Relaxed crystal structures

Sc4Ti2C5 (C2/m), relaxed in r2SCAN:
{"group": "C2/m", "cell": {"a": 5.67, "b": 9.78, "c": 5.658, "beta": 111.77}, "sites": [["C", "2a", 0, 0, 0], ["C", "4g", 0, 0.3488, 0], ["C", "4h", 0, 0.1552, 0.5], ["Ti", "4i", 0.2188, 0, 0.7848], ["Sc", "8j", 0.2612, 0.3172, 0.7559]]}

Sc3Ti3C5 (Cm), relaxed in PBEsol:
{"group": "Cm", "cell": {"a": 5.489, "b": 9.492, "c": 5.505, "beta": 109.6}, "sites": [["C", "2a", 0.993, 0, 0.98], ["C", "4b", 0.9957, 0.3363, 0.9803], ["C", "4b", 0.0082, 0.1675, 0.5223], ["Ti", "2a", 0.2249, 0, 0.7664], ["Ti", "4b", 0.2706, 0.3172, 0.7624], ["Sc", "2a", 0.7589, 0, 0.2344], ["Sc", "4b", 0.7442, 0.3269, 0.2488]]}

Sc8Ti13C19 (P-3), relaxed in r2SCAN:
{"group": "P-3", "cell": {"a": 8.402, "c": 7.827}, "sites": [["C", "1a", 0, 0, 0], ["C", "6g", 0.137, 0.4386, -0.0072], ["C", "6g", 0.8055, 0.7518, 0.344], ["C", "6g", 0.4804, 0.0854, 0.6562], ["Sc", "6g", 0.1932, 0.2364, 0.1699], ["Sc", "2d", "1/3", "2/3", 0.1735], ["Ti", "1b", 0, 0, 0.5], ["Ti", "6g", 0.8843, 0.5908, 0.5135], ["Ti", "6g", 0.5388, 0.9255, 0.8492]]}

Sc8Ti13C19 (P3), relaxed in r2SCAN:
{"group": "P3", "cell": {"a": 8.348, "c": 7.772}, "sites": [["C", "1c", "2/3", "1/3", 0.3333], ["C", "3d", 0.1413, 0.4337, 0.9955], ["C", "3d", 0.8631, 0.5706, 0.0117], ["C", "3d", 0.8048, 0.7573, 0.3449], ["C", "3d", 0.195, 0.2446, 0.6635], ["C", "3d", 0.479, 0.085, 0.6632], ["C", "3d", 0.5181, 0.9073, 0.3542], ["Sc", "3d", 0.1975, 0.2478, 0.1825], ["Sc", "3d", 0.7975, 0.7519, 0.828], ["Sc", "1b", "1/3", "2/3", 0.1778], ["Sc", "1c", "2/3", "1/3", 0.8346], ["Ti", "1a", 0, 0, 0.5084], ["Ti", "3d", 0.866, 0.5688, 0.5075], ["Ti", "3d", 0.1255, 0.4105, 0.4935], ["Ti", "3d", 0.54, 0.9224, 0.8564], ["Ti", "3d", 0.4768, 0.102, 0.175]]}

Sc4TiTaC5 (Cm), relaxed in r2SCAN:
{"group": "Cm", "cell": {"a": 5.648, "b": 9.787, "c": 5.649, "beta": 111.66}, "sites": [["C", "2a", 0.002, 0, 0.998], ["C", "4b", 0.9999, 0.347, 0.9921], ["C", "4b", 0.0002, 0.1555, 0.4924], ["Ti", "2a", 0.2307, 0, 0.777], ["Ta", "2a", 0.7831, 0, 0.2193], ["Sc", "4b", 0.2588, 0.3209, 0.7463], ["Sc", "4b", 0.7507, 0.3216, 0.2411]]}

Sc4TiTaC5 (C2), relaxed in r2SCAN:
{"group": "C2", "cell": {"a": 10.698, "b": 9.767, "c": 5.664, "beta": 99.58}, "sites": [["C", "2a", 0, 0.3333, 0], ["C", "2a", 0, 0.6723, 0], ["C", "2b", 0, 0.8333, 0.5], ["C", "2b", 0, 0.1543, 0.5], ["C", "4c", 0.252, 0.0087, 0.7372], ["C", "4c", 0.2503, 0.1599, 0.2727], ["C", "4c", 0.2392, 0.8389, 0.2544], ["Ta", "4c", 0.1411, 0.0063, 0.4146], ["Ti", "4c", 0.6284, 0.1908, 0.3579], ["Sc", "4c", 0.129, 0.1775, 0.8768], ["Sc", "4c", 0.1279, 0.827, 0.8661], ["Sc", "4c", 0.6293, 0.0037, 0.8927], ["Sc", "4c", 0.6247, 0.8251, 0.3685]]}

Sc9Ti2Ta2C11 (P-1), relaxed in r2SCAN:
{"group": "P-1", "cell": {"a": 5.636, "b": 5.661, "c": 10.355, "alpha": 88.79, "beta": 79.77, "gamma": 99.2}, "sites": [["C", "1a", 0, 0, 0], ["C", "2i", 0.3872, 0.2213, 0.457], ["C", "2i", 0.0804, 0.8357, 0.6912], ["C", "2i", 0.7681, 0.4715, 0.9127], ["C", "2i", 0.4626, 0.089, 0.1698], ["C", "2i", 0.1756, 0.6798, 0.3759], ["Sc", "1b", 0, 0, 0.5], ["Sc", "2i", 0.0976, 0.8534, 0.1932], ["Sc", "2i", 0.7627, 0.4614, 0.4373], ["Sc", "2i", 0.6133, 0.7717, 0.0268], ["Sc", "2i", 0.8509, 0.2882, 0.1055], ["Ta", "2i", 0.2588, 0.3713, 0.2716], ["Ti", "2i", 0.5287, 0.9697, 0.3522]]}

Sc9Ti2Ta2C11 (P1), relaxed in r2SCAN:
{"group": "P1", "cell": {"a": 5.658, "b": 5.63, "c": 10.303, "alpha": 89.55, "beta": 79.57, "gamma": 99.71}, "sites": [["C", "1a", 0, 0, 0], ["C", "1a", 0.3987, 0.2545, 0.4735], ["C", "1a", 0.6361, 0.7653, 0.5429], ["C", "1a", 0.0715, 0.8695, 0.7065], ["C", "1a", 0.9194, 0.1684, 0.3298], ["C", "1a", 0.7953, 0.4668, 0.9234], ["C", "1a", 0.228, 0.5616, 0.077], ["C", "1a", 0.4718, 0.0937, 0.1637], ["C", "1a", 0.5331, 0.9365, 0.8508], ["C", "1a", 0.1356, 0.7064, 0.4004], ["C", "1a", 0.8444, 0.3009, 0.6269], ["Ta", "1a", -0.0122, -0.01, 0.5095], ["Ta", "1a", 0.1339, 0.7297, 0.9038], ["Ti", "1a", 0.7699, 0.4478, 0.4599], ["Ti", "1a", 0.8798, 0.1431, 0.8121], ["Sc", "1a", 0.1037, 0.8714, 0.2031], ["Sc", "1a", 0.2789, 0.3905, 0.2841], ["Sc", "1a", 0.7097, 0.624, 0.7398], ["Sc", "1a", 0.2365, 0.5462, 0.5794], ["Sc", "1a", 0.6028, 0.7873, 0.0344], ["Sc", "1a", 0.3939, 0.2466, 0.978], ["Sc", "1a", 0.8576, 0.2938, 0.1152], ["Sc", "1a", 0.5313, 0.9609, 0.3625], ["Sc", "1a", 0.4598, 0.0601, 0.6576]]}

Sc17Ti4Ta4C21 (P-1), relaxed in r2SCAN:
{"group": "P-1", "cell": {"a": 5.63, "b": 5.646, "c": 19.881, "alpha": 80.7, "beta": 84.9, "gamma": 99.27}, "sites": [["C", "1a", 0, 0, 0], ["C", "2i", 0.2423, 0.5073, 0.0459], ["C", "2i", 0.4826, 0.0473, 0.0883], ["C", "2i", 0.9589, 0.088, 0.162], ["C", "2i", 0.221, 0.5931, 0.1978], ["C", "2i", 0.4398, 0.1117, 0.2361], ["C", "2i", 0.6828, 0.6346, 0.2831], ["C", "2i", 0.922, 0.1668, 0.3287], ["C", "2i", 0.3997, 0.2085, 0.3999], ["C", "2i", 0.6599, 0.7093, 0.4356], ["C", "2i", 0.8822, 0.2325, 0.4771], ["Sc", "1f", 0.5, 0, 0.5], ["Sc", "2i", 0.1197, 0.8063, 0.1002], ["Sc", "2i", 0.8232, 0.3586, 0.2271], ["Sc", "2i", 0.6164, 0.7647, 0.0144], ["Sc", "2i", 0.8632, 0.2626, 0.0558], ["Sc", "2i", 0.558, 0.9244, 0.3409], ["Sc", "2i", 0.2559, 0.4787, 0.4661], ["Sc", "2i", 0.051, 0.8778, 0.2585], ["Sc", "2i", 0.3055, 0.3847, 0.2956], ["Ta", "2i", 0.2953, 0.305, 0.1417], ["Ta", "2i", 0.7366, 0.4258, 0.3814], ["Ti", "2i", 0.5648, 0.8764, 0.185], ["Ti", "2i", 0.0109, 1.0001, 0.4232]]}

Sc17Ti4Ta4C21 (P-1), relaxed in r2SCAN:
{"group": "P-1", "cell": {"a": 5.665, "b": 10.293, "c": 10.772, "alpha": 85.26, "beta": 83.09, "gamma": 99.98}, "sites": [["C", "1a", 0, 0, 0], ["C", "2i", 0.6422, 0.0508, 0.2384], ["C", "2i", 0.2839, 0.0935, 0.4766], ["C", "2i", 0.9235, 0.1308, 0.7144], ["C", "2i", 0.5764, 0.1661, 0.9599], ["C", "2i", 0.836, 0.2396, 0.4401], ["C", "2i", 0.1069, 0.3156, 0.9181], ["C", "2i", 0.752, 0.3453, 0.1661], ["C", "2i", 0.3958, 0.3882, 0.4038], ["C", "2i", 0.0378, 0.4263, 0.6416], ["C", "2i", 0.6833, 0.4728, 0.8739], ["Sc", "1c", 0, 0.5, 0], ["Sc", "2i", 0.4446, 0.3452, 0.0309], ["Sc", "2i", 0.9491, 0.0458, 0.3652], ["Sc", "2i", 0.0803, 0.3912, 0.2798], ["Sc", "2i", 0.3158, 0.0114, 0.1192], ["Sc", "2i", 0.7282, 0.4341, 0.5142], ["Sc", "2i", 0.2348, 0.1299, 0.8505], ["Sc", "2i", 0.3664, 0.4736, 0.7623], ["Sc", "2i", 0.6019, 0.087, 0.6025], ["Ti", "2i", 0.837, 0.1791, 0.0754], ["Ta", "2i", 0.5552, 0.2225, 0.3355], ["Ti", "2i", 0.1225, 0.2571, 0.5449], ["Ta", "2i", 0.8426, 0.302, 0.8069]]}
